Relaxed point defects in GaTaO4 (Pnc2)

Each is one defect in a periodic cell, named by the atoms that it adds and removes. Nearby atoms may have rearranged, and its site needn't be the most stable one. Unless it was free, the lattice is the bulk crystal's, which may come from another functional.

Pd in place of one Ga atom (Ga15O64PdTa16, charge +3), loosely relaxed in r2SCAN:
96
Lattice="0 9.2737 -5.5755 0 9.2737 5.5755 9.8709 0 -5.5755" pbc="T T T"
O 8.994 8.208 -9.608
Ta 7.327 9.312 -9.156
Ga 9.85 11.622 -8.335
O 8.249 5.923 -8.056
O 6.561 7.996 -8.054
O 8.247 10.551 -8.06
O 5.81 10.528 -6.852
O 9.019 3.357 -6.816
O 4.072 8.019 -6.833
O 9.003 8.015 -6.831
O 8.985 12.676 -6.818
Ta 7.401 6.944 -6.382
Ta 7.395 11.597 -6.387
Ga 4.949 9.281 -5.618
Ga 4.938 13.913 -5.561
Ga 9.865 13.92 -5.586
Pd 0 9.274 -5.458
O 8.223 1.05 -5.262
O 6.569 3.6 -5.261
O 3.303 5.674 -5.261
O 8.257 5.674 -5.262
O 1.647 8.223 -5.262
O 6.56 8.236 -5.274
O 3.299 10.295 -5.269
O 8.25 10.319 -5.272
O 6.566 12.881 -5.261
O 8.25 14.986 -5.264
O 5.799 10.344 -4.052
O 4.055 3.569 -4.034
O 9.004 3.572 -4.029
O 5.816 5.705 -4.034
O 4.073 8.182 -4.048
O 8.995 8.206 -4.028
O 0.878 10.34 -4.032
O 4.067 12.832 -4.041
O 8.99 12.862 -4.036
O 5.803 14.986 -4.039
Ta 2.457 4.621 -3.599
Ta 7.413 4.653 -3.597
Ta 2.544 9.237 -3.579
Ta 7.391 9.281 -3.618
Ta 2.476 13.894 -3.606
Ta 7.395 13.93 -3.606
Ga 4.934 2.339 -2.806
Ga 0.023 6.925 -2.759
Ga 4.938 6.936 -2.807
Ga 4.937 11.592 -2.809
Ga 9.851 11.595 -2.833
Ga 4.936 16.228 -2.809
O 3.303 1.274 -2.469
O 1.619 3.327 -2.463
O 6.564 3.373 -2.479
O 3.305 5.902 -2.479
O 8.252 5.949 -2.464
O 1.626 7.996 -2.483
O 6.567 8.002 -2.47
O 8.243 10.549 -2.486
O 3.313 10.551 -2.478
O 1.623 12.624 -2.482
O 6.568 12.645 -2.471
O 3.306 15.178 -2.471
O 4.061 8.018 -1.273
O 0.87 10.533 -1.256
O 5.8 10.528 -1.257
O 4.062 12.662 -1.251
O 5.81 15.161 -1.25
O 4.078 3.391 -1.233
O 0.885 5.873 -1.24
O 5.794 5.885 -1.235
O 9.029 8.052 -1.217
O 0.855 15.191 -1.244
Ta 2.523 2.345 -0.819
Ta 7.35 6.936 -0.821
Ta 2.477 6.953 -0.81
Ta 2.469 11.602 -0.807
Ta 7.376 11.616 -0.847
Ta 2.495 16.203 -0.846
Ga 0.005 4.629 -0.006
Ga 0.001 9.276 -0.018
Ga 4.924 9.267 -0.043
Ga 4.937 13.91 -0.005
O 1.62 3.565 0.312
O 3.306 5.668 0.316
O 1.622 8.23 0.304
O 6.569 8.252 0.307
O 3.313 10.313 0.302
O 1.613 12.875 0.312
O 0.882 5.686 1.54
O 4.074 8.206 1.526
O 0.879 10.344 1.547
O 5.798 10.366 1.528
O 0.867 14.979 1.545
Ta 2.479 9.27 1.957
Ga 0.021 6.952 2.743
O 1.629 8.002 3.091
O 0.84 10.497 4.361

Pd in place of one Ga atom (Ga15O64PdTa16, charge -3), loosely relaxed in r2SCAN:
96
Lattice="0 9.2737 -5.5755 0 9.2737 5.5755 9.8709 0 -5.5755" pbc="T T T"
O 8.953 8.094 -9.475
Ta 7.517 9.248 -9.213
Ga 9.794 11.739 -8.228
O 8.258 5.868 -8.031
O 6.556 8.004 -8.039
O 8.203 10.559 -7.989
O 9.067 3.335 -6.823
O 4.063 8.006 -6.778
O 8.998 8.011 -6.795
O 8.962 12.682 -6.758
O 5.812 10.504 -6.742
Ta 7.391 6.953 -6.426
Ta 7.355 11.557 -6.348
Ga 9.855 9.269 -5.619
Ga 4.947 9.219 -5.5
O 6.567 3.589 -5.305
O 8.243 5.667 -5.294
O 3.402 10.329 -5.266
O 6.535 12.889 -5.264
O 8.233 14.952 -5.252
O 8.127 1.083 -5.204
O 6.593 8.204 -5.234
O 8.234 10.298 -5.241
O 1.77 7.985 -5.139
O 5.797 5.708 -4.058
O 8.963 12.864 -4.052
O 4.106 3.578 -4.025
O 8.989 3.58 -4.028
O 9.019 8.194 -4.043
O 5.879 10.341 -3.996
O 4.086 12.835 -4.017
O 5.791 15.018 -4.029
O 4.123 8.262 -3.936
Ta 2.356 9.306 -3.771
Ta 2.491 13.882 -3.661
Ta 7.363 4.631 -3.641
Ta 2.521 4.654 -3.645
Ta 7.445 9.237 -3.563
O 0.798 10.395 -3.588
Ta 7.347 13.947 -3.616
Ga 9.87 11.649 -2.914
Ga 4.985 2.311 -2.807
Ga 0.049 6.921 -2.764
Ga 9.844 6.899 -2.79
Ga 4.922 6.977 -2.778
Ga 4.922 11.541 -2.78
Ga 4.9 16.311 -2.808
O 3.436 1.294 -2.505
O 1.641 3.409 -2.509
O 6.574 3.356 -2.467
O 8.217 5.845 -2.502
O 3.313 5.924 -2.479
O 1.666 8.012 -2.456
O 6.541 7.985 -2.473
O 3.283 10.544 -2.485
O 8.287 10.554 -2.478
O 6.56 12.63 -2.499
O 1.627 12.702 -2.454
O 3.351 15.143 -2.521
O 8.917 7.936 -1.367
O 5.801 5.887 -1.273
O 5.811 15.153 -1.264
O 4.09 3.366 -1.226
O 0.876 5.913 -1.221
O 4.082 8.034 -1.152
O 5.812 10.501 -1.214
O 0.838 10.581 -1.169
O 4.089 12.625 -1.239
O 0.841 15.114 -1.238
Ta 2.455 2.246 -0.923
Ta 2.469 11.546 -0.851
Ta 2.449 16.19 -0.873
Ta 2.477 7.03 -0.812
Ta 7.429 6.992 -0.814
Ta 7.415 11.555 -0.84
Ga 4.92 4.651 -0.062
Ga 4.941 13.89 -0.055
Pd 0.519 0.885 0.022
Ga 0.025 4.626 -0.013
Ga 0.003 13.916 0.031
Ga 4.915 9.292 0.132
O 1.684 3.617 0.254
O 3.32 5.705 0.286
O 6.544 8.223 0.345
O 1.61 8.255 0.349
O 1.652 12.873 0.292
O 3.335 14.915 0.273
O 3.277 10.337 0.365
O 0.82 10.42 1.358
O 0.862 5.68 1.54
O 3.971 8.264 1.614
O 5.802 10.314 1.601
O 0.876 14.937 1.572
Ta 2.313 9.375 2.064
O 1.628 7.894 3.062
O 1.161 10.347 3.671

Pd in place of one Ga atom (Ga15O64PdTa16, charge -2, atomic moments summing to 1 μB), loosely relaxed in r2SCAN:
96
Lattice="0 9.2737 -5.5755 0 9.2737 5.5755 9.8709 0 -5.5755" pbc="T T T"
O 8.954 8.08 -9.467
Ta 7.48 9.272 -9.233
Ga 9.837 11.665 -8.316
O 6.573 8.01 -8.051
O 8.244 5.876 -8.034
O 8.249 10.532 -8.015
O 9.013 3.415 -6.83
O 4.085 8.023 -6.827
O 9.008 8.005 -6.779
O 5.79 10.525 -6.762
O 8.986 12.655 -6.795
Ta 7.394 6.977 -6.414
Ta 7.378 11.562 -6.386
Ga 9.863 4.643 -5.578
Ga 4.918 9.245 -5.533
Pd 0.003 9.273 -5.519
O 6.539 3.644 -5.311
O 8.237 5.693 -5.278
O 6.572 8.233 -5.252
O 3.291 10.306 -5.277
O 8.253 10.313 -5.254
O 6.554 12.878 -5.29
O 8.248 14.938 -5.276
O 7.966 1.273 -5.126
O 1.909 7.999 -5.126
O 5.788 5.722 -4.05
O 4.054 12.818 -4.066
O 5.818 15.005 -4.066
O 4.084 3.554 -4.05
O 8.996 3.609 -4.018
O 9.001 8.205 -4.037
O 5.852 10.363 -4.033
O 8.989 12.842 -4.035
O 4.145 8.298 -3.939
O 0.917 10.471 -3.894
Ta 2.39 9.277 -3.659
Ta 7.358 4.626 -3.645
Ta 2.514 4.651 -3.645
Ta 7.42 9.266 -3.588
Ta 2.476 13.894 -3.635
Ta 7.395 13.929 -3.634
Ga 4.941 2.297 -2.806
Ga 9.848 6.918 -2.801
Ga 4.931 6.979 -2.806
Ga 4.911 11.556 -2.812
Ga 4.96 16.266 -2.813
Ga 0.034 6.883 -2.74
O 3.325 1.277 -2.483
O 6.57 3.329 -2.496
O 1.656 3.41 -2.509
O 3.303 5.946 -2.497
O 8.215 5.864 -2.507
O 6.548 7.998 -2.483
O 3.299 10.536 -2.476
O 8.266 10.559 -2.477
O 1.628 12.671 -2.46
O 6.509 12.661 -2.537
O 3.363 15.16 -2.538
O 1.622 8.016 -2.441
O 8.92 7.928 -1.355
O 4.082 3.403 -1.286
O 5.79 5.872 -1.286
O 5.787 10.524 -1.252
O 4.062 12.649 -1.27
O 0.858 15.133 -1.256
O 5.809 15.173 -1.27
O 0.886 5.893 -1.221
O 4.082 8.022 -1.185
O 0.863 10.542 -1.205
Ta 7.383 11.632 -0.887
Ta 2.489 16.189 -0.889
Ta 2.473 2.333 -0.842
Ta 7.398 6.943 -0.842
Ta 2.493 6.987 -0.811
Ta 2.477 11.571 -0.84
Ga 4.936 13.911 -0.062
Ga 4.936 4.638 -0.047
Ga 0 9.274 -0.002
Ga 4.954 9.303 0.042
Ga 0.009 13.906 -0.003
O 1.623 3.611 0.299
O 3.316 5.671 0.286
O 1.617 8.235 0.321
O 6.58 8.243 0.299
O 3.299 10.315 0.324
O 1.633 12.855 0.296
O 3.332 14.903 0.264
O 0.882 5.708 1.54
O 4.019 8.188 1.543
O 0.871 10.345 1.538
O 5.727 10.252 1.636
O 0.876 14.94 1.557
Ta 2.451 9.284 1.987
Ga 0.023 11.631 2.774
O 1.606 7.989 3.097
O 0.953 10.62 4.218

Pd in place of one Ga atom (Ga15O64PdTa16, atomic moments summing to 1 μB), loosely relaxed in r2SCAN:
96
Lattice="0 9.2737 -5.5755 0 9.2737 5.5755 9.8709 0 -5.5755" pbc="T T T"
O 8.96 8.194 -9.603
Ta 7.348 9.317 -9.17
Ga 9.861 11.606 -8.359
O 8.251 5.917 -8.06
O 6.559 7.99 -8.057
O 8.25 10.549 -8.043
O 9.003 3.389 -6.824
O 5.819 5.885 -6.823
O 4.083 8.014 -6.825
O 8.998 8.019 -6.829
O 5.82 10.526 -6.822
O 8.992 12.663 -6.818
Ta 7.405 6.952 -6.398
Ta 7.404 11.594 -6.384
Ga 4.951 9.269 -5.595
Ga 9.869 13.916 -5.588
Pd 0 9.274 -5.503
O 6.553 3.61 -5.269
O 3.318 5.665 -5.269
O 8.253 5.68 -5.268
O 6.572 8.232 -5.269
O 3.326 10.306 -5.265
O 8.254 10.317 -5.266
O 6.557 12.876 -5.271
O 8.246 14.957 -5.27
O 8.078 1.134 -5.192
O 1.793 8.14 -5.193
O 4.058 3.572 -4.031
O 9.005 3.581 -4.024
O 5.814 5.705 -4.031
O 4.129 8.226 -3.991
O 8.998 8.208 -4.038
O 5.828 10.349 -4.042
O 0.91 10.355 -4.032
O 4.06 12.836 -4.045
O 8.989 12.846 -4.038
O 5.813 14.987 -4.045
Ta 2.468 4.64 -3.609
Ta 7.405 4.637 -3.61
Ta 2.523 9.231 -3.596
Ta 7.409 9.272 -3.603
Ta 2.469 13.901 -3.618
Ta 7.402 13.922 -3.617
Ga 4.922 2.338 -2.785
Ga 0.01 6.942 -2.783
Ga 4.951 6.938 -2.784
Ga 4.932 11.589 -2.808
Ga 4.94 16.233 -2.808
O 3.315 1.274 -2.473
O 1.631 3.355 -2.482
O 6.562 3.359 -2.48
O 3.311 5.916 -2.48
O 8.241 5.92 -2.48
O 1.622 7.999 -2.468
O 6.559 8.002 -2.473
O 3.312 10.557 -2.483
O 8.248 10.556 -2.478
O 1.621 12.63 -2.486
O 6.538 12.653 -2.5
O 3.334 15.168 -2.5
O 8.973 8.017 -1.279
O 0.873 10.528 -1.255
O 0.868 15.158 -1.25
O 4.064 3.388 -1.244
O 0.88 5.886 -1.243
O 5.808 5.886 -1.244
O 4.052 8.021 -1.245
O 5.789 10.534 -1.25
O 4.052 12.662 -1.248
Ta 7.385 11.62 -0.851
Ta 2.487 16.202 -0.851
Ta 2.48 2.312 -0.814
Ta 2.468 6.955 -0.809
Ta 7.391 6.964 -0.812
Ta 2.466 11.596 -0.823
Ga 0.002 4.633 -0.013
Ga 4.936 4.637 -0.011
Ga 0 9.274 -0.021
Ga 4.921 9.28 -0.019
Ga 4.936 13.911 -0.015
O 1.624 3.591 0.304
O 3.313 5.673 0.305
O 1.617 8.231 0.309
O 6.545 8.242 0.312
O 3.299 10.316 0.307
O 1.618 12.868 0.306
O 0.882 5.703 1.536
O 4.043 8.2 1.535
O 0.874 10.342 1.536
O 5.743 10.323 1.584
O 0.867 14.969 1.551
Ta 2.462 9.278 1.972
Ga 0.001 6.949 2.766
Ga 0 11.599 2.766
O 1.624 7.992 3.097
O 0.901 10.532 4.293

Pd in place of one Ga atom (Ga15O64PdTa16, charge +2, atomic moments summing to 0.9 μB), loosely relaxed in r2SCAN:
96
Lattice="0 9.2737 -5.5755 0 9.2737 5.5755 9.8709 0 -5.5755" pbc="T T T"
Pd 9.87 9.274 -11.035
O 8.991 8.211 -9.605
Ta 7.328 9.312 -9.153
Ga 9.849 11.622 -8.332
O 8.251 5.921 -8.056
O 6.558 7.995 -8.054
O 8.246 10.553 -8.059
O 5.813 10.529 -6.851
O 9.016 3.355 -6.812
O 5.815 5.885 -6.823
O 4.068 8.021 -6.829
O 8.998 8.013 -6.83
O 8.98 12.678 -6.816
Ta 7.403 6.945 -6.383
Ta 7.399 11.602 -6.386
Ga 4.949 9.283 -5.619
Ga 4.936 13.912 -5.551
Ga 9.865 13.92 -5.583
O 8.215 1.045 -5.261
O 6.567 3.597 -5.261
O 3.304 5.675 -5.26
O 8.258 5.673 -5.262
O 1.653 8.229 -5.262
O 6.557 8.235 -5.274
O 3.304 10.301 -5.265
O 8.249 10.318 -5.273
O 6.561 12.879 -5.26
O 8.249 14.984 -5.263
O 4.051 3.571 -4.029
O 9.003 3.572 -4.025
O 5.819 5.703 -4.03
O 4.071 8.182 -4.045
O 8.992 8.208 -4.022
O 0.879 10.337 -4.029
O 5.799 10.343 -4.048
O 4.063 12.836 -4.035
O 8.983 12.86 -4.038
O 5.808 14.985 -4.035
Ta 2.452 4.628 -3.599
Ta 7.419 4.647 -3.599
Ta 2.542 9.236 -3.577
Ta 7.392 9.279 -3.62
Ta 2.473 13.898 -3.604
Ta 7.398 13.924 -3.605
Ga 4.931 2.34 -2.804
Ga 0.021 6.925 -2.756
Ga 4.939 6.932 -2.804
Ga 4.935 11.593 -2.804
Ga 9.848 11.6 -2.836
Ga 4.936 16.228 -2.803
O 3.301 1.273 -2.468
O 1.618 3.326 -2.463
O 6.56 3.372 -2.478
O 3.31 5.901 -2.478
O 8.252 5.947 -2.463
O 1.625 7.994 -2.483
O 6.567 8 -2.469
O 8.245 10.546 -2.484
O 3.313 10.552 -2.479
O 1.62 12.625 -2.481
O 6.564 12.64 -2.471
O 3.307 15.181 -2.47
O 4.056 8.017 -1.274
O 0.873 10.533 -1.254
O 5.803 10.524 -1.254
O 0.843 1.225 -1.212
O 4.079 3.393 -1.231
O 0.89 5.869 -1.24
O 5.793 5.881 -1.231
O 9.024 8.048 -1.213
O 4.056 12.661 -1.247
O 0.859 15.189 -1.24
Ta 2.528 2.348 -0.815
Ta 2.471 6.945 -0.811
Ta 7.345 6.93 -0.817
Ta 2.467 11.602 -0.808
Ta 7.375 11.613 -0.846
Ta 2.494 16.207 -0.844
Ga 0.005 4.628 -0.005
Ga 0 9.274 -0.022
Ga 4.921 9.264 -0.045
Ga 4.936 13.91 -0.005
O 1.62 3.564 0.312
O 3.309 5.668 0.317
O 1.621 8.229 0.303
O 6.564 8.246 0.31
O 3.313 10.312 0.302
O 1.611 12.874 0.313
O 0.888 5.689 1.539
O 4.071 8.205 1.529
O 5.798 10.365 1.531
O 0.868 14.977 1.548
O 0.879 10.34 1.554
Ta 2.479 9.268 1.954
Ga 0.022 6.948 2.743
O 1.625 8.003 3.093

Ni in place of one Ga atom (Ga15NiO64Ta16, charge -1, atomic moments summing to 2 μB), loosely relaxed in r2SCAN:
96
Lattice="0 9.2737 -5.5755 0 9.2737 5.5755 9.8709 0 -5.5755" pbc="T T T"
O 8.977 8.167 -9.566
Ta 7.431 9.27 -9.206
Ga 9.865 11.607 -8.366
O 6.562 8.001 -8.057
O 8.247 5.902 -8.05
O 8.247 10.548 -8.049
O 8.998 3.393 -6.819
O 4.066 8.022 -6.816
O 9 8.017 -6.805
O 5.808 10.524 -6.8
O 8.998 12.653 -6.813
Ta 7.401 6.961 -6.406
Ta 7.399 11.583 -6.396
Ga 9.869 4.639 -5.582
Ga 4.933 9.265 -5.566
Ni 0.001 9.275 -5.534
O 6.555 3.595 -5.278
O 3.316 5.679 -5.278
O 8.241 5.682 -5.273
O 1.673 8.215 -5.25
O 6.566 8.229 -5.263
O 3.32 10.321 -5.265
O 8.248 10.314 -5.264
O 6.558 12.866 -5.273
O 8.245 14.94 -5.269
O 8.198 1.059 -5.25
O 4.068 3.572 -4.041
O 8.992 3.576 -4.032
O 5.803 5.704 -4.041
O 4.08 8.221 -4.009
O 8.999 8.208 -4.032
O 5.822 10.341 -4.027
O 0.895 10.381 -3.994
O 4.061 12.844 -4.036
O 8.998 12.843 -4.028
O 5.811 14.979 -4.036
Ta 2.484 4.642 -3.618
Ta 7.388 4.634 -3.619
Ta 2.441 9.279 -3.63
Ta 7.411 9.271 -3.599
Ta 2.472 13.911 -3.615
Ta 7.4 13.911 -3.615
Ga 4.935 2.316 -2.793
Ga 0.007 6.94 -2.789
Ga 9.861 6.949 -2.788
Ga 4.937 6.959 -2.792
Ga 4.934 11.586 -2.799
Ga 4.938 16.236 -2.799
O 3.318 1.278 -2.481
O 1.634 3.383 -2.493
O 6.563 3.353 -2.482
O 3.309 5.922 -2.481
O 8.238 5.892 -2.491
O 1.625 8 -2.473
O 6.555 7.997 -2.48
O 3.31 10.546 -2.482
O 8.249 10.556 -2.482
O 1.625 12.646 -2.475
O 6.554 12.636 -2.492
O 3.319 15.186 -2.492
O 0.903 1.294 -1.278
O 4.063 3.39 -1.263
O 5.809 5.884 -1.262
O 8.97 7.98 -1.275
O 4.062 12.657 -1.25
O 0.873 5.894 -1.239
O 4.063 8.023 -1.223
O 0.872 10.53 -1.232
O 5.806 10.526 -1.241
O 0.874 15.155 -1.245
O 5.809 15.164 -1.25
Ta 2.45 2.308 -0.821
Ta 2.472 6.966 -0.82
Ta 7.422 6.969 -0.821
Ta 2.47 11.587 -0.831
Ta 7.412 11.584 -0.822
Ta 2.459 16.239 -0.821
Ga 4.936 4.637 -0.036
Ga 0 9.275 -0.006
Ga 4.939 9.284 0.01
Ga 0.002 13.91 -0.007
Ga 4.936 13.911 -0.024
O 1.625 3.608 0.306
O 3.313 5.682 0.303
O 1.622 8.234 0.311
O 6.55 8.228 0.311
O 3.305 10.319 0.312
O 1.63 12.866 0.301
O 0.874 5.706 1.546
O 4.049 8.209 1.55
O 0.872 10.342 1.541
O 0.88 14.973 1.543
O 5.792 10.327 1.566
Ta 2.46 9.28 1.976
Ga 0.01 11.599 2.787
O 1.623 7.992 3.093

Ni in place of one Ga atom (Ga15NiO64Ta16, charge +1), loosely relaxed in r2SCAN:
96
Lattice="0 9.2737 -5.5755 0 9.2737 5.5755 9.8709 0 -5.5755" pbc="T T T"
O 9.041 8.231 -9.65
Ta 7.38 9.288 -9.186
Ga 9.844 11.607 -8.356
O 8.255 5.923 -8.069
O 6.569 7.995 -8.072
O 8.241 10.548 -8.06
O 8.996 3.366 -6.812
O 5.818 5.884 -6.819
O 4.06 8.01 -6.812
O 9.002 8.016 -6.846
O 5.809 10.526 -6.835
O 8.985 12.666 -6.816
Ta 7.409 6.944 -6.397
Ta 7.4 11.595 -6.387
Ga 4.942 9.276 -5.604
Ga 9.867 13.91 -5.576
Ni 0.001 9.266 -5.445
O 8.307 0.988 -5.286
O 6.57 3.593 -5.258
O 3.3 5.664 -5.257
O 8.252 5.677 -5.265
O 6.557 8.224 -5.278
O 1.564 8.268 -5.286
O 3.307 10.299 -5.261
O 8.246 10.308 -5.275
O 6.555 12.86 -5.252
O 8.243 14.957 -5.256
O 0.828 10.299 -4.073
O 4.058 3.561 -4.023
O 8.987 3.563 -4.031
O 5.813 5.698 -4.024
O 4.029 8.163 -4.049
O 8.998 8.204 -4.024
O 5.795 10.322 -4.039
O 4.067 12.842 -4.018
O 8.987 12.842 -4.03
O 5.804 14.965 -4.017
Ta 2.462 4.61 -3.593
Ta 7.41 4.649 -3.594
Ta 2.491 9.243 -3.61
Ta 7.399 9.265 -3.616
Ta 2.474 13.903 -3.6
Ta 7.396 13.905 -3.599
Ga 4.93 2.327 -2.779
Ga 0.027 6.924 -2.78
Ga 4.942 6.93 -2.777
Ga 4.941 11.583 -2.797
Ga 9.843 11.571 -2.809
Ga 4.931 16.224 -2.796
O 3.306 1.261 -2.473
O 1.604 3.308 -2.472
O 6.559 3.371 -2.471
O 3.312 5.886 -2.47
O 8.265 5.947 -2.471
O 1.63 7.981 -2.486
O 6.565 7.996 -2.472
O 3.304 10.536 -2.497
O 8.233 10.543 -2.485
O 1.617 12.607 -2.493
O 6.57 12.622 -2.455
O 3.303 15.184 -2.454
O 4.061 8.006 -1.257
O 0.869 10.515 -1.272
O 0.833 1.186 -1.162
O 4.044 3.37 -1.225
O 0.886 5.863 -1.242
O 5.825 5.886 -1.224
O 9.038 8.069 -1.166
O 5.814 10.52 -1.24
O 4.052 12.647 -1.242
O 0.876 15.164 -1.238
Ta 2.452 2.294 -0.814
Ta 2.47 6.937 -0.812
Ta 7.418 6.963 -0.814
Ta 2.462 11.587 -0.822
Ta 7.41 11.584 -0.812
Ta 2.463 16.223 -0.812
Ga 0.005 4.624 0.001
Ga 4.934 4.629 -0.004
Ga 0 9.267 -0.022
Ga 4.931 9.26 -0.031
Ga 4.936 13.903 -0.006
O 1.626 3.573 0.318
O 3.315 5.672 0.324
O 1.623 8.224 0.298
O 6.563 8.232 0.313
O 3.313 10.308 0.298
O 1.617 12.853 0.312
O 0.885 5.69 1.544
O 4.077 8.212 1.538
O 5.842 10.369 1.525
O 0.882 14.967 1.544
O 0.873 10.329 1.551
Ta 2.471 9.264 1.958
Ga 0.028 6.959 2.77
O 1.64 7.988 3.091

Ni in place of one Ga atom (Ga15NiO64Ta16, charge +3, atomic moments summing to 1.7 μB), loosely relaxed in r2SCAN:
96
Lattice="0 9.2737 -5.5755 0 9.2737 5.5755 9.8709 0 -5.5755" pbc="T T T"
O 9.052 8.237 -9.629
Ta 7.383 9.288 -9.167
Ga 9.837 11.633 -8.335
O 8.261 5.909 -8.055
O 6.565 7.992 -8.068
O 8.24 10.556 -8.053
O 5.795 10.55 -6.86
O 9.092 3.263 -6.793
O 4.059 8.044 -6.822
O 8.995 8.014 -6.847
O 8.974 12.693 -6.819
Ta 7.402 6.949 -6.393
Ta 7.397 11.611 -6.398
Ga 4.939 9.32 -5.614
Ga 9.853 13.924 -5.571
Ga 4.935 13.91 -5.521
Ni 0 9.277 -5.381
O 8.303 0.989 -5.256
O 6.582 3.592 -5.274
O 3.288 5.681 -5.274
O 8.263 5.667 -5.282
O 6.543 8.241 -5.285
O 1.566 8.29 -5.257
O 3.282 10.327 -5.278
O 8.245 10.322 -5.28
O 8.235 14.984 -5.26
O 6.557 12.875 -5.248
O 4.018 8.184 -4.082
O 0.819 10.315 -4.053
O 4.052 3.564 -4.035
O 9.002 3.579 -4.03
O 5.82 5.712 -4.035
O 8.998 8.208 -4.028
O 5.788 10.343 -4.043
O 4.072 12.842 -4.021
O 8.973 12.863 -4.05
O 5.8 14.98 -4.021
Ta 2.45 4.623 -3.612
Ta 7.422 4.653 -3.611
Ta 2.488 9.262 -3.593
Ta 7.39 9.276 -3.646
Ta 2.485 13.907 -3.587
Ta 7.387 13.916 -3.588
Ga 9.827 11.6 -2.899
Ga 4.951 2.32 -2.834
Ga 0.034 6.916 -2.761
Ga 4.92 6.954 -2.835
Ga 4.941 11.596 -2.797
Ga 4.931 16.226 -2.796
O 3.28 1.273 -2.467
O 1.612 3.301 -2.472
O 6.561 3.382 -2.487
O 3.312 5.891 -2.487
O 8.259 5.974 -2.471
O 1.633 7.992 -2.479
O 6.593 8.001 -2.468
O 8.252 10.508 -2.476
O 3.307 10.555 -2.493
O 1.611 12.639 -2.48
O 6.612 12.613 -2.433
O 3.262 15.208 -2.432
O 4.076 7.997 -1.284
O 0.877 10.533 -1.272
O 4.065 12.655 -1.258
O 5.807 15.166 -1.258
O 4.091 3.416 -1.228
O 0.897 5.856 -1.243
O 5.779 5.857 -1.228
O 5.812 10.503 -1.247
O 0.781 15.285 -1.22
O 0.749 1.187 -1.117
O 9.122 8.091 -1.117
Ta 2.562 2.4 -0.833
Ta 2.474 6.937 -0.822
Ta 7.307 6.875 -0.833
Ta 7.376 11.536 -0.802
Ta 2.469 11.6 -0.817
Ta 2.492 16.286 -0.801
Ga 0.02 4.626 0.006
Ga 4.931 9.228 -0.038
Ga 0.001 9.274 -0.04
Ga 4.936 13.911 -0.017
O 1.637 3.566 0.316
O 3.313 5.674 0.329
O 1.626 8.226 0.295
O 6.588 8.222 0.297
O 3.328 10.307 0.29
O 1.607 12.881 0.294
O 0.899 5.686 1.526
O 4.085 8.206 1.533
O 0.875 10.34 1.546
O 5.853 10.364 1.494
O 0.87 14.972 1.544
Ta 2.483 9.273 1.93
Ga 0.046 6.947 2.678
O 1.62 8.04 3.099

Ni in place of one Ga atom (Ga15NiO64Ta16, charge -3), loosely relaxed in r2SCAN:
96
Lattice="0 9.2737 -5.5755 0 9.2737 5.5755 9.8709 0 -5.5755" pbc="T T T"
O 8.965 8.079 -9.469
Ta 7.546 9.25 -9.252
Ga 9.792 11.73 -8.237
O 6.573 8.014 -8.058
O 8.26 5.864 -8.035
O 8.203 10.552 -7.999
O 9.048 3.345 -6.808
O 4.06 8.006 -6.79
O 9.011 8.008 -6.786
O 5.806 10.5 -6.754
O 8.965 12.671 -6.757
Ta 7.4 6.965 -6.439
Ta 7.355 11.55 -6.356
Ga 9.865 9.269 -5.6
Ga 4.948 9.212 -5.506
O 6.565 3.584 -5.303
O 8.23 5.675 -5.293
O 3.417 10.328 -5.27
O 6.539 12.878 -5.263
O 8.237 14.94 -5.255
O 8.284 1.068 -5.235
O 1.717 8.051 -5.195
O 6.592 8.205 -5.242
O 8.242 10.3 -5.242
O 5.786 5.706 -4.062
O 4.106 3.568 -4.03
O 8.977 3.588 -4.026
O 9.017 8.194 -4.042
O 4.103 8.252 -3.96
O 5.876 10.339 -4.001
O 4.078 12.841 -4.019
O 8.974 12.852 -4.035
O 5.798 15.011 -4.035
Ta 2.335 9.322 -3.808
O 0.767 10.432 -3.692
Ta 2.483 13.894 -3.656
Ta 2.521 4.631 -3.639
Ta 7.35 4.63 -3.639
Ta 7.442 9.237 -3.565
Ta 7.356 13.931 -3.614
Ga 9.866 11.635 -2.862
Ga 4.968 2.302 -2.793
Ga 0.055 6.907 -2.768
Ga 9.839 6.901 -2.786
Ga 4.915 6.981 -2.791
Ga 4.927 11.543 -2.786
Ga 4.918 16.296 -2.8
O 3.389 1.289 -2.491
O 1.64 3.391 -2.503
O 6.568 3.351 -2.466
O 8.213 5.841 -2.502
O 3.309 5.922 -2.487
O 1.659 8.019 -2.482
O 6.538 7.982 -2.48
O 3.277 10.552 -2.502
O 8.265 10.553 -2.473
O 6.565 12.624 -2.49
O 1.621 12.699 -2.455
O 3.345 15.155 -2.521
O 8.915 7.924 -1.368
O 5.795 5.886 -1.278
O 5.811 15.16 -1.269
O 4.084 3.374 -1.23
O 0.874 5.909 -1.225
O 4.085 8.039 -1.161
O 5.824 10.5 -1.211
O 0.843 10.565 -1.177
O 4.092 12.628 -1.242
O 0.847 15.111 -1.24
Ta 2.429 2.249 -0.876
Ta 2.478 11.543 -0.867
Ta 2.442 16.195 -0.864
Ta 2.479 7.028 -0.834
Ta 7.43 6.977 -0.818
Ta 7.432 11.538 -0.811
Ga 4.918 4.647 -0.063
Ga 4.941 13.897 -0.059
Ga 0.009 4.642 -0.004
Ga 0.008 13.906 0.032
Ni 0.565 0.951 0.091
Ga 4.924 9.298 0.116
O 1.663 3.636 0.27
O 3.314 5.715 0.285
O 1.621 8.249 0.339
O 6.56 8.239 0.329
O 1.654 12.855 0.292
O 3.326 14.918 0.275
O 3.28 10.333 0.357
O 0.834 10.385 1.438
O 0.854 5.691 1.545
O 3.996 8.264 1.607
O 5.827 10.337 1.576
O 0.887 14.932 1.562
Ta 2.351 9.341 2.058
O 1.62 7.909 3.067
O 1.041 10.378 3.884
